Relaxed structures from a DFT study of the step O-H* + Hf(OMe)4 → O-Hf(OMe)3* + MeOH on hydroxylated α-Al2O3(0001), with 15.3 bridging OH per nm²

They can include metastable forms, forms that only their symmetry keeps from distorting, and reference structures, such as a clean host or a free molecule. Many lattices were held, and may come from another functional. Learned potentials proposed many of the starting structures, and made any amorphous part.

A slab (49 Al, 3 C, 29 H, 1 Hf and 87 O atoms), relaxed in r2SCAN+rVV10 with the first 35 atoms held:
169
Lattice="12.5758 0 0 -6.2879 10.891 0 0 0 21" pbc="T T F"
Al 0.001 0 4.75
Al 8.085 1.556 4.75
Al 3.594 3.112 4.75
Al -0.897 4.668 4.75
Al 7.187 6.224 4.75
Al 2.696 7.78 4.75
Al -1.796 9.335 4.75
O 11.002 0.59 4.887
O 1.299 1.069 4.887
O 3.871 1.453 4.887
O 6.511 2.146 4.887
O 9.383 2.625 4.887
O -0.621 3.009 4.887
O 2.019 3.702 4.887
O 4.892 4.181 4.887
O 7.464 4.565 4.887
O -2.472 5.258 4.887
O 0.401 5.737 4.887
O 2.972 6.121 4.887
O 5.612 6.814 4.887
O -4.091 7.293 4.887
O -1.519 7.677 4.887
O 1.121 8.369 4.887
O 3.994 8.848 4.887
O 6.565 9.233 4.887
O -3.37 9.925 4.887
O -0.498 10.404 4.887
O 2.074 10.788 4.887
Al 5.39 1.038 5.752
Al 0.899 2.594 5.752
Al 8.984 4.149 5.752
Al 4.492 5.705 5.752
Al 0.001 7.261 5.752
Al -4.49 8.817 5.752
Al 3.594 10.373 5.752
Al 2.696 0.52 6.028
Al 10.781 2.076 6.031
Al 6.288 3.63 6.029
Al 1.796 5.186 6.03
Al -2.692 6.742 6.03
Al 5.389 8.3 6.029
Al 0.898 9.854 6.029
O 4.276 0.064 7.026
O 6.789 0.557 7.024
O 9.6 0.933 7.029
O -0.218 1.623 7.029
O 2.295 2.114 7.022
O 5.107 2.488 7.023
O 7.867 3.181 7.034
O 10.38 3.671 7.029
O 0.613 4.043 7.025
O 3.377 4.737 7.029
O 5.891 5.231 7.029
O 8.697 5.598 7.031
O -1.116 6.289 7.028
O 1.399 6.78 7.026
O 4.211 7.158 7.033
O 6.966 7.845 7.035
O -3.095 8.337 7.027
O -0.283 8.71 7.023
O 2.485 9.402 7.031
O 4.992 9.894 7.031
O -4.773 10.267 7.025
Al 0.005 0.005 7.898
Al 8.086 1.551 7.898
Al 3.591 3.108 7.898
Al -0.895 4.667 7.905
Al 7.187 6.222 7.895
Al 2.693 7.777 7.896
Al -1.791 9.332 7.899
Al 5.38 1.035 8.354
Al 0.898 2.6 8.362
Al 8.981 4.15 8.361
Al 4.478 5.704 8.362
Al -0.001 7.255 8.361
Al -4.486 8.822 8.354
Al 3.593 10.374 8.361
O 8.362 0.121 9.212
O 11.186 0.477 9.221
O 1.112 0.967 9.212
O 3.864 1.678 9.196
O 6.699 2.025 9.203
O 9.194 2.52 9.216
O -0.624 3.232 9.214
O 2.205 3.596 9.205
O 4.715 4.077 9.196
O 7.447 4.791 9.229
O -2.293 5.145 9.216
O 0.213 5.622 9.207
O 2.974 6.358 9.218
O 5.777 6.694 9.25
O 8.298 7.184 9.204
O -1.521 7.902 9.206
O 1.306 8.272 9.193
O 3.815 8.743 9.236
O 6.569 9.464 9.203
O -3.186 9.815 9.213
O -0.686 10.299 9.207
Al 2.701 0.526 10.138
Al 10.781 2.078 10.139
Al 6.271 3.597 10.103
Al -2.682 6.743 10.134
Al 5.412 8.316 10.105
Al 0.894 9.856 10.132
Al 1.807 5.179 10.172
Al -0.018 0.034 10.468
Al 8.063 1.576 10.469
Al 3.566 3.147 10.466
Al -0.913 4.689 10.475
Al 7.184 6.255 10.459
Al 2.639 7.786 10.453
Al -1.82 9.361 10.468
O 6.936 0.45 11.346
O 9.602 1.098 11.315
O 2.448 1.998 11.345
O 5.12 2.676 11.284
O 10.52 3.559 11.349
O 0.612 4.213 11.337
O 3.197 4.669 11.336
O 8.707 5.774 11.317
O 1.504 6.676 11.306
O 6.769 7.779 11.335
O -2.946 8.225 11.349
O -0.278 8.889 11.306
O -4.771 10.435 11.315
H 4.813 0.617 11.397
O -0.428 1.545 11.377
H 0.319 2.17 11.413
O 7.665 3.122 11.357
H 8.448 3.704 11.352
O -1.321 6.215 11.367
H -0.549 6.81 11.383
H 7.521 8.399 11.367
O 2.273 9.316 11.369
O 5.163 9.764 11.374
H 3.003 9.96 11.379
O -2.22 10.881 11.367
O 6.08 5.139 11.471
O 4.176 7.363 11.453
H 6.66 4.684 12.105
H 4.23 8.035 12.147
H 7.291 0.181 12.197
H 9.781 1.337 12.225
H 2.825 1.764 12.198
H 5.191 2.914 12.229
H -1.677 3.293 12.191
H 0.812 4.489 12.236
H 8.869 6.035 12.224
H 1.749 6.473 12.238
H -2.555 7.944 12.181
H -0.105 9.117 12.22
H 5.638 9.494 12.168
H -4.594 10.708 12.216
Hf 4.273 5.525 12.797
O 4.858 3.845 13.71
O 2.535 6.062 13.678
H 6.825 8.134 13.847
O 5.322 6.735 13.957
H 1.938 7.953 14.263
H 6.546 2.975 14.521
C 5.963 7.851 14.471
H 5.284 8.72 14.527
C 2.235 6.984 14.695
C 5.648 3.53 14.829
H 1.403 6.617 15.309
H 3.1 7.155 15.349
H 5.967 4.439 15.356
H 5.085 2.903 15.53
H 6.328 7.666 15.491

A slab (49 Al, 3 C, 29 H, 1 Hf and 87 O atoms), relaxed in rev-vdW-DF2 with the first 35 atoms held:
169
Lattice="12.5758 0 0 -6.2879 10.891 0 0 0 21" pbc="T T F"
Al 0.001 0 4.75
Al 8.085 1.556 4.75
Al 3.594 3.112 4.75
Al -0.897 4.668 4.75
Al 7.187 6.224 4.75
Al 2.696 7.78 4.75
Al -1.796 9.335 4.75
O 11.002 0.59 4.887
O 1.299 1.069 4.887
O 3.871 1.453 4.887
O 6.511 2.146 4.887
O 9.383 2.625 4.887
O -0.621 3.009 4.887
O 2.019 3.702 4.887
O 4.892 4.181 4.887
O 7.464 4.565 4.887
O -2.472 5.258 4.887
O 0.401 5.737 4.887
O 2.972 6.121 4.887
O 5.612 6.814 4.887
O -4.091 7.293 4.887
O -1.519 7.677 4.887
O 1.121 8.369 4.887
O 3.994 8.848 4.887
O 6.565 9.233 4.887
O -3.37 9.925 4.887
O -0.498 10.404 4.887
O 2.074 10.788 4.887
Al 5.39 1.038 5.752
Al 0.899 2.594 5.752
Al 8.984 4.149 5.752
Al 4.492 5.705 5.752
Al 0.001 7.261 5.752
Al -4.49 8.817 5.752
Al 3.594 10.373 5.752
Al 2.696 0.52 6.051
Al 10.78 2.076 6.053
Al 6.288 3.631 6.052
Al 1.796 5.186 6.053
Al -2.692 6.742 6.052
Al 5.39 8.3 6.052
Al 0.898 9.854 6.051
O 4.274 0.065 7.048
O 6.789 0.555 7.046
O 2.295 2.113 7.044
O 5.109 2.49 7.045
O 0.615 4.044 7.046
O 1.4 6.778 7.047
O -3.094 8.336 7.048
O -0.281 8.712 7.045
O -4.772 10.269 7.047
O 9.602 0.934 7.051
O -0.22 1.624 7.052
O 7.865 3.182 7.057
O 10.38 3.669 7.051
O 3.375 4.738 7.05
O 5.891 5.229 7.052
O 8.699 5.6 7.053
O -1.118 6.29 7.05
O 4.214 7.16 7.056
O 6.964 7.846 7.057
O 2.483 9.403 7.053
O 4.992 9.892 7.053
Al 0.005 0.005 7.93
Al 8.086 1.551 7.93
Al 3.59 3.109 7.929
Al -0.895 4.667 7.936
Al 7.188 6.223 7.927
Al 2.693 7.777 7.927
Al -1.791 9.332 7.93
Al 5.38 1.035 8.385
Al 0.897 2.601 8.393
Al 8.98 4.15 8.393
Al 4.479 5.705 8.395
Al 0 7.255 8.393
Al -4.485 8.823 8.386
Al 3.593 10.373 8.394
O 3.862 1.678 9.238
O 6.698 2.027 9.247
O 2.204 3.599 9.248
O 4.716 4.078 9.239
O 8.301 7.184 9.248
O -1.521 7.903 9.25
O 1.306 8.275 9.236
O 6.569 9.464 9.247
O 8.361 0.12 9.256
O 11.186 0.479 9.265
O 1.114 0.967 9.256
O 9.196 2.519 9.26
O -0.625 3.231 9.258
O 7.447 4.791 9.274
O -2.293 5.148 9.259
O 0.216 5.622 9.251
O 2.973 6.356 9.262
O 5.778 6.695 9.295
O 3.818 8.743 9.281
O -3.186 9.818 9.257
O -0.683 10.3 9.251
Al 2.702 0.527 10.191
Al 10.782 2.077 10.192
Al 6.271 3.599 10.158
Al 1.807 5.18 10.226
Al -2.68 6.745 10.186
Al 5.414 8.316 10.161
Al 0.895 9.857 10.185
Al -0.017 0.037 10.528
Al 8.062 1.578 10.53
Al 3.567 3.147 10.524
Al -0.913 4.69 10.535
Al 7.185 6.256 10.521
Al 2.639 7.785 10.513
Al -1.819 9.365 10.528
O 5.124 2.662 11.35
O 4.076 0.001 11.437
O 6.924 0.452 11.417
O 9.605 1.079 11.381
O -0.422 1.554 11.448
O 2.435 2.001 11.414
O 7.674 3.131 11.429
O 10.505 3.56 11.418
H 8.47 3.716 11.423
O 0.614 4.196 11.406
O 3.205 4.677 11.403
O 8.714 5.76 11.383
O -1.313 6.224 11.437
O 1.491 6.677 11.372
H -0.526 6.821 11.449
O 6.779 7.788 11.404
O -2.957 8.228 11.418
H 7.542 8.413 11.432
O -0.274 8.875 11.373
O 2.28 9.324 11.44
O 5.154 9.768 11.447
H 3.016 9.978 11.448
O -4.766 10.42 11.381
H 4.829 0.636 11.466
H 0.335 2.187 11.484
O 6.076 5.139 11.547
O 4.18 7.357 11.528
H 6.672 4.663 12.17
H 4.228 8.051 12.216
H 5.647 9.492 12.242
H 7.295 0.175 12.27
H 9.787 1.329 12.298
H 2.826 1.759 12.271
H 5.184 2.915 12.305
H -1.679 3.286 12.265
H 0.811 4.488 12.312
H 8.877 6.033 12.297
H 1.745 6.473 12.315
H -2.549 7.937 12.252
H -0.104 9.121 12.293
H -4.587 10.704 12.289
Hf 4.269 5.524 12.888
O 4.854 3.822 13.786
O 2.508 6.058 13.755
H 6.868 8.091 13.947
O 5.313 6.732 14.066
H 1.871 7.943 14.366
H 6.565 2.939 14.571
C 5.992 7.836 14.577
H 5.335 8.732 14.63
C 2.188 6.966 14.789
C 5.662 3.493 14.897
H 5.988 4.403 15.436
H 1.356 6.574 15.401
H 3.055 7.146 15.451
H 5.103 2.852 15.603
H 6.353 7.642 15.606

A slab (49 Al, 3 C, 29 H, 1 Hf and 87 O atoms), relaxed in PBEsol with the first 35 atoms held:
169
Lattice="12.5758 0 0 -6.2879 10.891 0 0 0 21" pbc="T T F"
Al 0.001 0 4.75
Al 8.085 1.556 4.75
Al 3.594 3.112 4.75
Al -0.897 4.668 4.75
Al 7.187 6.224 4.75
Al 2.696 7.78 4.75
Al -1.796 9.335 4.75
O 11.002 0.59 4.887
O 1.299 1.069 4.887
O 3.871 1.453 4.887
O 6.511 2.146 4.887
O 9.383 2.625 4.887
O -0.621 3.009 4.887
O 2.019 3.702 4.887
O 4.892 4.181 4.887
O 7.464 4.565 4.887
O -2.472 5.258 4.887
O 0.401 5.737 4.887
O 2.972 6.121 4.887
O 5.612 6.814 4.887
O -4.091 7.293 4.887
O -1.519 7.677 4.887
O 1.121 8.369 4.887
O 3.994 8.848 4.887
O 6.565 9.233 4.887
O -3.37 9.925 4.887
O -0.498 10.404 4.887
O 2.074 10.788 4.887
Al 5.39 1.038 5.752
Al 0.899 2.594 5.752
Al 8.984 4.149 5.752
Al 4.492 5.705 5.752
Al 0.001 7.261 5.752
Al -4.49 8.817 5.752
Al 3.594 10.373 5.752
Al 2.696 0.52 6.041
Al 10.78 2.076 6.044
Al 6.288 3.631 6.043
Al 1.796 5.186 6.043
Al -2.692 6.742 6.043
Al 5.39 8.299 6.043
Al 0.898 9.854 6.042
O 4.274 0.065 7.037
O 6.788 0.556 7.036
O 9.602 0.933 7.041
O -0.219 1.625 7.041
O 2.294 2.112 7.033
O 5.109 2.488 7.035
O 7.865 3.182 7.047
O 10.378 3.669 7.04
O 0.615 4.043 7.036
O 3.376 4.739 7.04
O 5.889 5.23 7.042
O 8.699 5.598 7.043
O -1.117 6.29 7.04
O 1.398 6.779 7.037
O 4.214 7.159 7.046
O 6.965 7.847 7.047
O -3.095 8.335 7.038
O -0.28 8.711 7.034
O 2.484 9.403 7.044
O 4.991 9.892 7.043
O -4.771 10.267 7.037
Al 0.005 0.004 7.914
Al 8.087 1.551 7.915
Al 3.59 3.109 7.913
Al -0.895 4.666 7.921
Al 7.187 6.222 7.914
Al 2.694 7.777 7.915
Al -1.79 9.332 7.915
Al 5.381 1.035 8.368
Al 0.897 2.6 8.377
Al 8.979 4.15 8.377
Al 4.478 5.704 8.379
Al 0 7.254 8.376
Al -4.485 8.821 8.369
Al 3.593 10.372 8.378
O 8.362 0.122 9.234
O 11.187 0.476 9.245
O 1.112 0.966 9.234
O 3.863 1.678 9.216
O 6.698 2.025 9.23
O 9.193 2.52 9.24
O -0.625 3.232 9.236
O 2.205 3.595 9.226
O 4.714 4.075 9.217
O -2.291 5.145 9.239
O 0.214 5.621 9.231
O 2.972 6.358 9.243
O 8.299 7.184 9.228
O -1.519 7.904 9.227
O 1.306 8.272 9.218
O 6.57 9.465 9.226
O -3.185 9.815 9.236
O -0.685 10.3 9.229
O 7.446 4.792 9.253
O 5.779 6.694 9.276
O 3.815 8.742 9.261
Al 6.267 3.598 10.134
Al 5.414 8.315 10.132
Al 2.701 0.525 10.162
Al 10.781 2.077 10.163
Al 1.806 5.179 10.2
Al -2.679 6.744 10.158
Al 0.894 9.857 10.157
Al -0.019 0.036 10.503
Al 8.06 1.58 10.504
Al 3.567 3.143 10.495
Al -0.915 4.689 10.51
Al 7.186 6.254 10.497
Al 2.636 7.784 10.493
Al -1.82 9.364 10.501
O 9.605 1.078 11.349
O 5.122 2.666 11.328
O 8.717 5.758 11.35
O -0.275 8.878 11.344
O -4.767 10.418 11.35
O 4.073 0.002 11.404
O 6.932 0.446 11.392
H 4.828 0.642 11.421
O -0.424 1.555 11.416
O 2.439 1.993 11.385
H 0.334 2.192 11.438
O 7.671 3.137 11.398
O 10.512 3.553 11.392
H 8.47 3.724 11.38
O 0.614 4.193 11.375
O 3.202 4.674 11.365
O -1.311 6.226 11.405
O 1.495 6.672 11.353
H -0.516 6.818 11.405
O 6.78 7.788 11.38
O -2.947 8.221 11.393
H 7.547 8.414 11.394
O 2.278 9.328 11.407
O 5.163 9.757 11.421
H 3.015 9.986 11.402
O 6.079 5.136 11.518
O 4.181 7.357 11.499
H 6.675 4.627 12.119
H 7.355 0.137 12.211
H 2.87 1.727 12.216
H -1.63 3.252 12.209
H -2.491 7.897 12.19
H 4.24 8.061 12.178
H 5.697 9.447 12.178
H -4.585 10.73 12.248
H 9.792 1.352 12.259
H 5.172 2.94 12.285
H 0.83 4.501 12.271
H 8.88 6.054 12.257
H 1.76 6.458 12.298
H -0.111 9.167 12.253
Hf 4.267 5.522 12.836
O 4.854 3.819 13.718
O 2.495 5.993 13.7
H 6.713 8.173 13.899
O 5.266 6.71 14.053
H 1.561 7.612 14.602
C 5.994 7.738 14.628
H 6.431 2.893 14.696
C 5.521 3.489 14.907
C 2.165 6.717 14.856
H 5.336 8.555 14.995
H 3.072 7.056 15.395
H 5.824 4.399 15.463
H 1.566 6.094 15.549
H 6.581 7.381 15.5
H 4.868 2.885 15.568
